Relaxed structures: P-421c Pd4S(110) on P63/mcm Ti5Si3(10-11)

3 cells of Pd4S(110) on 2 of Ti5Si3(10-11), with [1-10] along [1-210]; the film is strained by +2.4% and −2.1% in the plane and +0.1% along its normal. The learned potential PET-MAD placed the film on the substrate, for up to three pairs of terminations. DFT then relaxed up to 6 Å on each side of the interface, with the rest of the substrate held and the rest of the film rigid, and the same atoms of each slab alone.

The interface (96 Pd, 24 S, 36 Si and 60 Ti atoms), relaxed in r2SCAN+rVV10:
216
Lattice="7.44 0 0 0 16.4391 0 0 0 40.32" pbc="T T F"
Ti 3.822 6.325 7.429
Ti 0.102 14.544 7.429
Si 5.296 4.081 7.581
Si 1.576 12.301 7.581
Si 6.769 0.535 7.764
Si 3.049 8.754 7.764
Ti 0.12 3.048 7.934
Ti 3.84 11.268 7.934
Ti 1.873 0.364 7.968
Ti 5.593 8.583 7.968
Si 1.449 5.218 8.188
Si 5.169 13.437 8.188
Ti 4.697 1.747 8.786
Ti 0.977 9.966 8.786
Ti 6.547 5.961 8.873
Ti 2.827 14.181 8.873
Si 2.264 2.45 9.333
Si 5.984 10.67 9.333
Ti 3.659 4.687 9.384
Ti 7.379 12.906 9.384
Ti 1.847 7.188 9.699
Ti 5.567 15.408 9.699
Si 4.495 7.132 9.795
Si 0.775 15.351 9.795
Ti 0.006 1.443 10.09
Si 5.996 3.623 10.06
Ti 3.726 9.662 10.09
Si 2.276 11.843 10.06
Ti 2.792 0.172 10.745
Ti 0.934 4.308 10.728
Ti 6.512 8.392 10.745
Ti 4.654 12.528 10.728
Si 5.184 0.898 11.309
Si 1.465 9.118 11.309
Ti 3.745 3.089 11.379
Ti 0.025 11.308 11.379
Si 2.925 5.567 11.725
Si 6.645 13.786 11.725
Ti 5.594 5.53 11.752
Ti 1.874 13.75 11.752
Si 1.47 2.001 12.149
Ti 3.713 8.043 12.091
Si 5.19 10.22 12.149
Ti 7.433 16.262 12.091
Ti 6.51 2.698 12.723
Ti 0.93 6.808 12.723
Ti 2.79 10.918 12.723
Ti 4.65 15.028 12.723
Si 5.987 7.53 13.3
Si 2.265 15.727 13.329
Ti 3.718 1.469 13.392
Ti 7.426 9.727 13.399
Si 4.518 3.937 13.719
Ti 1.854 3.981 13.701
Si 0.803 12.184 13.74
Ti 5.581 12.177 13.766
Ti 3.709 6.439 14.033
Si 2.248 8.659 14.111
Ti 7.429 14.649 14.094
Si 5.968 0.388 14.175
Ti 0.926 1.099 14.716
Ti 6.516 5.205 14.66
Ti 4.658 9.347 14.714
Ti 2.792 13.429 14.77
Si 1.424 5.921 15.345
Ti 0.008 8.059 15.396
Si 5.165 14.134 15.395
Ti 3.716 16.319 15.447
Si 2.919 2.362 15.704
Ti 1.881 10.601 15.735
Ti 5.563 2.339 15.765
Si 6.675 10.544 15.785
Ti 3.681 4.85 15.99
Si 5.217 6.967 16.11
Ti 7.426 13.03 16.107
Si 1.458 15.229 16.209
Ti 0.855 3.602 16.492
Ti 2.829 7.778 16.528
Ti 4.653 11.79 16.706
Ti 6.517 15.985 16.704
Si 5.925 4.404 17.188
Si 2.22 12.566 17.313
Ti 5.599 8.942 17.648
Si 0.811 9.006 17.599
Ti 3.654 14.738 17.56
Ti 1.871 0.815 17.722
Ti 7.362 6.511 17.715
Si 4.5 0.755 17.77
Ti 3.748 3.278 18.035
Si 2.124 5.327 18.027
Si 5.928 13.635 18.076
Ti 7.424 11.41 18.218
Ti 4.482 6.231 18.502
Ti 2.81 10.307 18.571
Ti 6.451 2.102 18.67
Ti 0.916 14.402 18.762
Pd 1.266 3.142 18.962
Pd 2.296 7.566 19.078
Pd 3.74 12.778 19.258
Pd 5.768 15.727 19.368
Pd 5.192 10.447 19.535
Pd 6.058 4.494 19.609
Pd 3.507 1.604 19.853
Pd 5.866 7.633 19.932
Pd 0.392 9.494 19.934
Pd 0.691 0.674 20.06
Pd 2.998 15.396 20.073
Pd 3.127 4.655 20.206
Pd 6.402 12.837 20.214
Pd 0.673 6.116 20.666
Pd 1.568 11.833 20.67
Pd 3.05 9.461 20.868
Pd 0.669 14.535 21.351
Pd 0.522 3.273 21.46
S 2.421 7.385 21.645
S 2.887 13.506 21.704
S 6.514 16.244 21.747
S 6.64 10.659 21.761
S 2.751 2.527 21.884
Pd 5.013 3.281 21.928
S 6.445 5.123 21.936
Pd 4.446 6.258 21.94
Pd 5.032 14.381 22.044
Pd 4.43 11.63 22.055
Pd 4.409 0.635 22.231
Pd 5.21 8.869 22.227
Pd 7.117 12.53 23.097
Pd 7.066 1.514 23.245
Pd 2.466 4.436 23.182
Pd 7.148 7.063 23.182
Pd 2.438 15.333 23.214
Pd 2.34 9.855 23.315
Pd 2.436 12.581 23.807
Pd 2.411 1.607 23.905
Pd 7.059 4.318 23.949
Pd 2.479 7.115 23.896
Pd 7.079 9.822 23.909
Pd 7.027 15.249 23.879
Pd 5.073 0.6 24.901
Pd 4.456 3.344 24.898
Pd 5.074 6.08 24.901
Pd 4.456 8.824 24.898
Pd 5.074 11.56 24.901
Pd 4.456 14.304 24.898
S 6.623 2.471 25.347
S 2.904 5.212 25.348
S 6.623 7.951 25.347
S 2.904 10.691 25.348
S 6.623 13.431 25.347
S 2.904 16.171 25.348
Pd 0.735 0.602 25.796
Pd 1.354 3.338 25.793
Pd 0.735 6.081 25.796
Pd 1.354 8.817 25.793
Pd 0.735 11.561 25.796
Pd 1.354 14.297 25.793
Pd 3.353 1.594 26.849
Pd 3.353 7.074 26.849
Pd 3.353 12.554 26.849
Pd 6.167 4.34 26.852
Pd 6.167 9.819 26.852
Pd 6.167 15.299 26.852
Pd 6.168 1.6 27.476
Pd 3.353 4.335 27.478
Pd 6.168 7.08 27.476
Pd 3.353 9.814 27.478
Pd 6.168 12.559 27.476
Pd 3.353 15.294 27.478
Pd 1.361 0.61 28.535
Pd 0.721 3.351 28.533
Pd 1.361 6.089 28.535
Pd 0.721 8.831 28.533
Pd 1.361 11.569 28.535
Pd 0.721 14.31 28.533
S 2.891 2.473 28.971
S 6.633 5.217 28.97
S 2.891 7.952 28.971
S 6.633 10.696 28.97
S 2.891 13.432 28.971
S 6.633 16.176 28.97
Pd 4.472 0.573 29.418
Pd 5.049 3.312 29.422
Pd 4.472 6.052 29.418
Pd 5.049 8.792 29.422
Pd 4.472 11.532 29.418
Pd 5.049 14.271 29.422
Pd 7.025 1.583 30.455
Pd 2.499 4.316 30.457
Pd 7.025 7.062 30.455
Pd 2.499 9.796 30.457
Pd 7.025 12.542 30.455
Pd 2.499 15.276 30.457
Pd 2.528 1.574 31.094
Pd 6.993 4.319 31.093
Pd 2.528 7.054 31.094
Pd 6.993 9.799 31.093
Pd 2.528 12.533 31.094
Pd 6.993 15.279 31.093
Pd 5.045 0.682 32.264
Pd 4.475 3.425 32.271
Pd 5.045 6.162 32.264
Pd 4.475 8.904 32.271
Pd 5.045 11.642 32.264
Pd 4.475 14.384 32.271
S 6.624 2.454 32.594
S 2.892 5.194 32.596
S 6.624 7.933 32.594
S 2.892 10.674 32.596
S 6.624 13.413 32.594
S 2.892 16.153 32.596
Pd 0.691 0.651 32.901
Pd 1.389 3.388 32.898
Pd 0.691 6.131 32.901
Pd 1.389 8.868 32.898
Pd 0.691 11.611 32.901
Pd 1.389 14.348 32.898

The strained slab of P-421c Pd4S(110) alone (96 Pd and 24 S atoms), relaxed in r2SCAN+rVV10:
120
Lattice="7.44 0 0 0 16.4391 0 0 0 26.88" pbc="T T F"
Pd 3.785 1.396 6.949
Pd 5.739 4.136 6.949
Pd 3.785 6.874 6.949
Pd 5.741 9.616 6.949
Pd 3.786 12.355 6.949
Pd 5.74 15.095 6.949
Pd 6.401 1.442 7.272
Pd 3.123 4.181 7.272
Pd 6.401 6.923 7.273
Pd 3.126 9.662 7.274
Pd 6.402 12.402 7.273
Pd 3.124 15.141 7.272
Pd 1.479 0.578 8.236
Pd 0.605 3.318 8.237
Pd 1.479 6.057 8.236
Pd 0.606 8.797 8.236
Pd 1.48 11.537 8.236
Pd 0.605 14.277 8.237
S 2.732 2.467 8.667
S 6.791 5.207 8.667
S 2.733 7.945 8.666
S 6.793 10.686 8.667
S 2.732 13.426 8.667
S 6.792 16.166 8.667
Pd 4.921 2.738 9.288
Pd 4.603 5.478 9.29
Pd 4.921 8.218 9.288
Pd 4.605 10.958 9.29
Pd 4.921 13.697 9.289
Pd 4.604 16.437 9.29
Pd 7.195 1.497 10.26
Pd 2.33 4.238 10.259
Pd 7.195 6.977 10.259
Pd 2.331 9.718 10.259
Pd 7.195 12.457 10.26
Pd 2.33 15.198 10.259
Pd 2.57 1.509 10.823
Pd 6.957 4.248 10.824
Pd 2.569 6.988 10.823
Pd 6.958 9.727 10.824
Pd 2.57 12.468 10.823
Pd 6.957 15.207 10.824
Pd 5.072 0.59 11.915
Pd 4.454 3.334 11.912
Pd 5.072 6.07 11.915
Pd 4.454 8.814 11.912
Pd 5.072 11.549 11.915
Pd 4.454 14.293 11.912
S 6.622 2.461 12.361
S 2.903 5.201 12.362
S 6.622 7.941 12.361
S 2.903 10.681 12.362
S 6.622 13.421 12.361
S 2.903 16.161 12.362
Pd 0.734 0.591 12.81
Pd 1.353 3.327 12.807
Pd 0.734 6.071 12.81
Pd 1.353 8.807 12.807
Pd 0.734 11.551 12.81
Pd 1.353 14.287 12.807
Pd 3.352 1.584 13.864
Pd 6.166 4.329 13.866
Pd 3.352 7.064 13.864
Pd 6.166 9.809 13.866
Pd 3.352 12.543 13.864
Pd 6.166 15.289 13.866
Pd 6.166 1.589 14.49
Pd 3.352 4.324 14.492
Pd 6.166 7.069 14.49
Pd 3.352 9.804 14.492
Pd 6.166 12.549 14.49
Pd 3.352 15.284 14.492
Pd 1.359 0.599 15.549
Pd 0.72 3.341 15.547
Pd 1.359 6.079 15.549
Pd 0.72 8.82 15.547
Pd 1.359 11.559 15.549
Pd 0.72 14.3 15.547
S 2.89 2.463 15.985
S 6.631 5.206 15.984
S 2.89 7.942 15.985
S 6.631 10.686 15.984
S 2.89 13.422 15.985
S 6.631 16.166 15.984
Pd 4.47 0.562 16.433
Pd 5.048 3.302 16.436
Pd 4.47 6.042 16.433
Pd 5.048 8.781 16.436
Pd 4.47 11.522 16.433
Pd 5.048 14.261 16.436
Pd 7.024 1.572 17.469
Pd 2.497 4.306 17.471
Pd 7.024 7.052 17.469
Pd 2.497 9.786 17.471
Pd 7.024 12.532 17.469
Pd 2.497 15.265 17.471
Pd 2.526 1.564 18.108
Pd 6.992 4.309 18.107
Pd 2.526 7.043 18.108
Pd 6.992 9.789 18.107
Pd 2.526 12.523 18.108
Pd 6.992 15.268 18.107
Pd 5.044 0.672 19.278
Pd 4.474 3.414 19.285
Pd 5.044 6.152 19.278
Pd 4.474 8.894 19.285
Pd 5.044 11.632 19.278
Pd 4.474 14.374 19.285
S 6.622 2.443 19.608
S 2.89 5.184 19.61
S 6.622 7.923 19.608
S 2.89 10.663 19.61
S 6.622 13.403 19.608
S 2.89 16.143 19.61
Pd 0.689 0.641 19.915
Pd 1.388 3.378 19.912
Pd 0.689 6.121 19.915
Pd 1.388 8.858 19.912
Pd 0.689 11.6 19.915
Pd 1.388 14.338 19.912

The interface (96 Pd, 24 S, 36 Si and 60 Ti atoms), relaxed in r2SCAN+rVV10:
216
Lattice="7.44 0 0 0 16.4391 0 0 0 38.4" pbc="T T F"
Ti 2.867 3.226 6.55
Ti 6.587 11.446 6.55
Ti 0.735 7.548 6.718
Ti 4.455 15.768 6.718
Ti 3.834 6.309 6.934
Ti 0.114 14.529 6.934
Si 5.199 4.103 6.958
Si 1.48 12.323 6.958
Si 6.68 0.494 7.258
Si 2.96 8.714 7.258
Ti 1.885 0.514 7.489
Ti 0.064 3.029 7.506
Ti 5.605 8.733 7.489
Ti 3.784 11.248 7.506
Si 1.495 5.2 7.621
Si 5.215 13.42 7.621
Ti 4.647 1.757 8.298
Ti 0.927 9.977 8.298
Ti 6.514 5.914 8.362
Ti 2.794 14.133 8.362
Si 2.248 2.502 8.936
Si 5.968 10.722 8.936
Ti 3.691 4.692 8.981
Ti 7.411 12.912 8.981
Ti 1.857 7.146 9.294
Si 4.511 7.136 9.311
Si 0.791 15.356 9.311
Ti 5.577 15.365 9.294
Ti 7.437 1.421 9.622
Ti 3.717 9.641 9.622
Si 5.991 3.591 9.67
Si 2.271 11.811 9.67
Ti 2.803 0.171 10.286
Ti 0.921 4.318 10.298
Ti 6.523 8.39 10.286
Ti 4.641 12.538 10.298
Si 5.186 0.901 10.864
Si 1.466 9.12 10.864
Ti 3.737 3.086 10.976
Ti 0.017 11.305 10.976
Ti 5.587 5.538 11.295
Si 2.917 5.552 11.3
Ti 1.867 13.757 11.295
Si 6.637 13.771 11.3
Ti 3.72 8.021 11.617
Ti 0 16.241 11.617
Si 1.459 1.98 11.715
Si 5.179 10.2 11.715
Ti 6.51 2.698 12.284
Ti 0.93 6.808 12.284
Ti 2.79 10.918 12.284
Ti 4.65 15.028 12.284
Si 5.992 7.51 12.909
Si 2.244 15.716 12.913
Ti 3.697 1.485 12.957
Ti 0 9.704 12.975
Ti 1.871 3.964 13.304
Si 4.533 3.966 13.286
Si 0.813 12.187 13.283
Ti 5.577 12.171 13.314
Ti 3.711 6.42 13.615
Ti 7.38 14.633 13.608
Si 5.972 0.423 13.655
Si 2.274 8.627 13.697
Ti 0.911 1.157 14.28
Ti 6.562 5.173 14.271
Ti 4.67 9.342 14.284
Ti 2.793 13.365 14.378
Si 1.481 5.953 14.89
Ti 0.071 8.105 15.024
Si 5.168 14.1 14.978
Ti 3.753 16.288 14.965
Ti 5.545 2.381 15.191
Ti 1.833 10.588 15.238
Si 2.949 2.33 15.352
Si 6.664 10.555 15.38
Ti 3.747 4.816 15.648
Si 5.263 6.996 15.604
Ti 0.036 13.009 15.638
Si 1.491 15.267 15.553
Ti 6.495 15.984 16.144
Ti 0.985 3.703 16.171
Ti 2.822 7.789 16.206
Ti 4.651 11.806 16.17
Si 6.018 4.371 16.742
Si 2.241 12.467 16.96
Ti 1.647 0.803 17.168
Si 4.486 0.818 17.19
Ti 0.039 6.465 17.201
Ti 5.516 9.01 17.183
Ti 3.597 14.765 17.21
Si 0.756 9.025 17.434
Pd 6.74 1.965 17.505
Si 6.006 13.767 17.598
Pd 2.959 10.158 17.679
Pd 0.954 14.573 17.783
Ti 3.923 3.218 17.882
Si 2.363 5.395 17.85
Pd 4.709 6.377 17.891
Ti 7.159 11.408 17.968
Pd 4.495 12.317 18.645
Pd 1.472 3.216 18.668
Pd 2.326 7.638 18.831
Pd 5.713 15.841 18.78
Pd 3.07 0.934 19.104
Pd 6.048 4.199 19.099
Pd 6.848 7.79 19.294
Pd 1.939 12.48 19.317
Pd 5.147 9.781 19.443
Pd 6.83 13.501 19.9
Pd 3.502 4.945 20.021
Pd 0.883 5.548 19.959
Pd 0.982 9.934 19.962
Pd 0.883 15.912 20.174
Pd 7.329 2.076 20.338
S 6.63 11.267 20.556
S 6.181 5.883 20.761
S 2.307 14.248 20.814
S 5.974 0.386 20.874
Pd 4.572 2.431 20.926
S 2.39 3.069 20.915
Pd 4.498 7.444 20.88
S 2.644 8.687 20.994
Pd 3.539 10.804 21.191
Pd 4.352 13.358 21.206
Pd 3.827 16.063 21.198
Pd 1.833 6.837 22.121
Pd 6.377 9.509 22.105
Pd 1.731 1.312 22.203
Pd 6.479 4.073 22.163
Pd 1.607 12.406 22.18
Pd 6.489 15.012 22.204
Pd 6.334 12.262 22.732
Pd 1.826 4.161 22.809
Pd 6.444 6.829 22.843
Pd 6.361 1.353 22.915
Pd 1.736 9.573 22.892
Pd 1.787 15.073 22.888
Pd 3.78 2.329 23.879
Pd 4.397 5.073 23.882
Pd 3.78 7.809 23.879
Pd 4.397 10.553 23.882
Pd 3.78 13.288 23.879
Pd 4.397 16.032 23.882
S 2.228 0.462 24.329
S 5.947 3.202 24.328
S 2.228 5.941 24.329
S 5.947 8.682 24.328
S 2.228 11.421 24.329
S 5.947 14.161 24.328
Pd 0.678 2.336 24.774
Pd 0.059 5.072 24.777
Pd 0.678 7.815 24.774
Pd 0.059 10.551 24.777
Pd 0.678 13.295 24.774
Pd 0.059 16.031 24.777
Pd 5.491 1.334 25.832
Pd 2.677 4.079 25.83
Pd 5.491 6.813 25.832
Pd 2.677 9.559 25.83
Pd 5.491 12.293 25.832
Pd 2.677 15.038 25.83
Pd 2.677 1.339 26.459
Pd 5.491 4.074 26.457
Pd 2.677 6.819 26.459
Pd 5.491 9.553 26.457
Pd 2.677 12.298 26.459
Pd 5.491 15.033 26.457
Pd 0.045 2.322 27.514
Pd 0.684 5.064 27.516
Pd 0.045 7.802 27.514
Pd 0.684 10.543 27.516
Pd 0.045 13.282 27.514
Pd 0.684 16.023 27.516
S 5.957 0.457 27.951
S 2.215 3.2 27.952
S 5.957 5.936 27.951
S 2.215 8.68 27.952
S 5.957 11.416 27.951
S 2.215 14.16 27.952
Pd 4.373 2.361 28.403
Pd 3.796 5.101 28.399
Pd 4.373 7.841 28.403
Pd 3.796 10.58 28.399
Pd 4.373 13.321 28.403
Pd 3.796 16.06 28.399
Pd 1.822 1.357 29.438
Pd 6.349 4.091 29.436
Pd 1.822 6.837 29.438
Pd 6.349 9.57 29.436
Pd 1.822 12.316 29.438
Pd 6.349 15.05 29.436
Pd 6.317 1.354 30.074
Pd 1.852 4.099 30.075
Pd 6.317 6.834 30.074
Pd 1.852 9.579 30.075
Pd 6.317 12.313 30.074
Pd 1.852 15.059 30.075
Pd 4.369 4.991 31.244
Pd 4.369 10.47 31.244
Pd 4.369 15.95 31.244
Pd 3.799 2.249 31.252
Pd 3.799 7.729 31.252
Pd 3.799 13.208 31.252
S 2.215 0.479 31.577
S 5.948 3.22 31.575
S 2.215 5.959 31.577
S 5.948 8.699 31.575
S 2.215 11.439 31.577
S 5.948 14.179 31.575
Pd 0.713 2.285 31.879
Pd 0.014 5.022 31.882
Pd 0.713 7.764 31.879
Pd 0.014 10.502 31.882
Pd 0.713 13.244 31.879
Pd 0.014 15.982 31.882

The interface (96 Pd, 24 S, 36 Si and 60 Ti atoms), relaxed in r2SCAN+rVV10:
216
Lattice="7.44 0 0 0 16.4391 0 0 0 40.32" pbc="T T F"
Ti 2.866 3.259 7.336
Ti 6.586 11.479 7.336
Si 5.217 4.114 7.742
Ti 3.793 6.278 7.719
Si 1.497 12.334 7.742
Ti 0.073 14.497 7.719
Si 6.757 0.484 8.117
Si 3.037 8.703 8.117
Ti 1.908 0.522 8.248
Ti 5.628 8.741 8.248
Ti 0.069 2.988 8.27
Ti 3.788 11.207 8.27
Si 1.485 5.137 8.445
Si 5.205 13.356 8.445
Ti 4.654 1.768 9.084
Ti 0.934 9.987 9.084
Ti 6.512 5.917 9.169
Ti 2.792 14.137 9.169
Si 2.257 2.509 9.707
Si 5.977 10.729 9.707
Ti 3.71 4.706 9.77
Ti 7.43 12.926 9.77
Ti 1.837 7.146 10.015
Ti 5.557 15.366 10.015
Si 4.494 7.165 10.062
Si 0.774 15.385 10.062
Ti 0.006 1.442 10.424
Si 5.993 3.596 10.447
Ti 3.726 9.661 10.424
Si 2.273 11.816 10.447
Ti 2.786 0.176 11.064
Ti 0.92 4.325 11.076
Ti 6.506 8.395 11.064
Ti 4.64 12.545 11.076
Si 5.179 0.892 11.631
Si 1.459 9.111 11.631
Ti 3.739 3.089 11.751
Ti 0.019 11.309 11.751
Ti 5.585 5.545 12.065
Si 2.915 5.565 12.07
Ti 1.865 13.765 12.065
Si 6.635 13.784 12.07
Ti 3.715 8.032 12.404
Ti 7.435 16.251 12.404
Si 1.464 1.993 12.496
Si 5.184 10.213 12.496
Ti 6.51 2.698 13.058
Ti 0.93 6.808 13.058
Ti 2.79 10.918 13.058
Ti 4.65 15.028 13.058
Si 2.282 15.751 13.649
Si 5.975 7.502 13.665
Ti 7.433 9.69 13.719
Ti 3.721 1.497 13.756
Si 0.805 12.197 14.018
Ti 5.575 12.219 14.032
Ti 1.862 3.953 14.096
Si 4.527 3.971 14.077
Ti 3.695 6.424 14.417
Ti 0.011 14.666 14.377
Si 5.982 0.402 14.478
Si 2.238 8.604 14.48
Ti 0.948 1.11 15.05
Ti 4.622 9.324 15.05
Ti 2.81 13.428 15.018
Ti 6.488 5.192 15.146
Si 1.434 5.88 15.729
Si 5.184 14.176 15.682
Ti 7.432 8.102 15.774
Ti 3.759 16.309 15.806
Ti 1.799 10.629 15.933
Ti 5.558 2.349 16.024
Si 6.629 10.569 16.024
Si 2.926 2.335 16.14
Ti 0.007 13.052 16.324
Ti 3.728 4.786 16.465
Si 5.141 7.041 16.52
Si 1.509 15.203 16.483
Ti 4.629 11.849 16.765
Ti 2.735 7.735 17
Ti 6.549 16.001 16.97
Ti 0.888 3.536 17.064
Si 2.267 12.599 17.58
Si 5.901 4.262 17.716
Ti 7.326 6.499 17.837
Ti 1.782 0.793 17.977
Ti 5.46 9.092 18.04
Ti 3.684 14.691 18.084
Si 4.487 0.733 18.159
Si 0.675 8.936 18.224
Pd 2.826 10.139 18.213
Si 2.152 5.403 18.342
Ti 0.024 11.486 18.336
Si 5.971 13.676 18.345
Pd 6.494 1.997 18.561
Ti 3.639 3.129 18.672
Ti 4.585 6.142 19.039
Ti 0.958 14.376 18.957
Pd 4.779 11.664 19.204
Pd 7.304 4.647 19.618
Pd 2.062 7.477 19.622
Pd 6.285 15.8 19.656
Pd 1.397 2.332 19.877
Pd 2.084 12.159 20.007
Pd 6.863 10.006 20.149
Pd 6.673 7.376 20.234
Pd 2.226 16.126 20.212
Pd 4.305 9.171 20.415
Pd 2.541 4.766 20.527
Pd 6.791 12.937 20.515
Pd 4.418 1.243 20.592
Pd 4.232 14.355 20.684
Pd 5.104 3.844 21.14
Pd 4.233 6.581 21.536
S 2.955 2.715 21.835
Pd 4.299 11.76 21.776
S 6.463 0.142 21.91
S 6.496 5.593 21.876
S 2.645 8.341 21.874
S 2.517 13.48 21.95
Pd 0.594 14.784 22.003
S 6.551 11.155 22.139
Pd 1.182 6.508 22.245
Pd 1.097 1.069 22.324
Pd 0.559 3.764 22.279
Pd 0.626 9.322 22.404
Pd 5.911 2.005 23.244
Pd 3.178 15.563 23.182
Pd 3.22 4.608 23.323
Pd 6.03 7.474 23.319
Pd 6.065 13.071 23.34
Pd 3.199 10.024 23.404
Pd 3.172 1.849 23.961
Pd 5.967 4.697 23.978
Pd 3.138 7.359 24.027
Pd 5.945 15.708 23.951
Pd 5.937 10.159 24.05
Pd 3.098 12.874 24.054
Pd 0.539 0.933 25.023
Pd 1.157 3.669 25.026
Pd 0.539 6.413 25.023
Pd 1.157 9.149 25.026
Pd 0.539 11.893 25.023
Pd 1.157 14.628 25.026
S 2.707 0.06 25.473
S 6.428 2.801 25.473
S 2.707 5.54 25.473
S 6.428 8.28 25.473
S 2.707 11.02 25.473
S 6.428 13.76 25.473
Pd 4.878 0.927 25.918
Pd 4.259 3.67 25.921
Pd 4.878 6.406 25.918
Pd 4.259 9.15 25.921
Pd 4.878 11.886 25.918
Pd 4.259 14.63 25.921
Pd 2.251 1.929 26.977
Pd 6.877 4.663 26.974
Pd 2.251 7.408 26.977
Pd 6.877 10.143 26.974
Pd 2.251 12.888 26.977
Pd 6.877 15.623 26.974
Pd 6.877 1.923 27.603
Pd 2.251 4.668 27.601
Pd 6.877 7.403 27.603
Pd 2.251 10.148 27.601
Pd 6.877 12.883 27.603
Pd 2.251 15.628 27.601
Pd 4.245 0.94 28.658
Pd 4.884 3.678 28.66
Pd 4.245 6.42 28.658
Pd 4.884 9.158 28.66
Pd 4.245 11.899 28.658
Pd 4.884 14.638 28.66
S 6.415 0.062 29.096
S 2.717 2.806 29.095
S 6.415 5.542 29.096
S 2.717 8.285 29.095
S 6.415 11.021 29.096
S 2.717 13.765 29.095
Pd 1.133 0.901 29.547
Pd 0.556 3.641 29.544
Pd 1.133 6.381 29.547
Pd 0.556 9.121 29.544
Pd 1.133 11.86 29.547
Pd 0.556 14.601 29.544
Pd 6.022 1.905 30.582
Pd 3.109 4.651 30.58
Pd 6.022 7.385 30.582
Pd 3.109 10.131 30.58
Pd 6.022 12.865 30.582
Pd 3.109 15.611 30.58
Pd 3.077 1.908 31.218
Pd 6.052 4.643 31.219
Pd 3.077 7.388 31.218
Pd 6.052 10.122 31.219
Pd 3.077 12.868 31.218
Pd 6.052 15.602 31.219
Pd 0.559 1.014 32.396
Pd 1.129 3.751 32.389
Pd 0.559 6.493 32.396
Pd 1.129 9.231 32.389
Pd 0.559 11.973 32.396
Pd 1.129 14.71 32.389
S 2.708 0.043 32.719
S 6.415 2.783 32.721
S 2.708 5.522 32.719
S 6.415 8.262 32.721
S 2.708 11.002 32.719
S 6.415 13.742 32.721
Pd 4.913 0.978 33.023
Pd 4.214 3.72 33.026
Pd 4.913 6.457 33.023
Pd 4.214 9.2 33.026
Pd 4.913 11.937 33.023
Pd 4.214 14.679 33.026
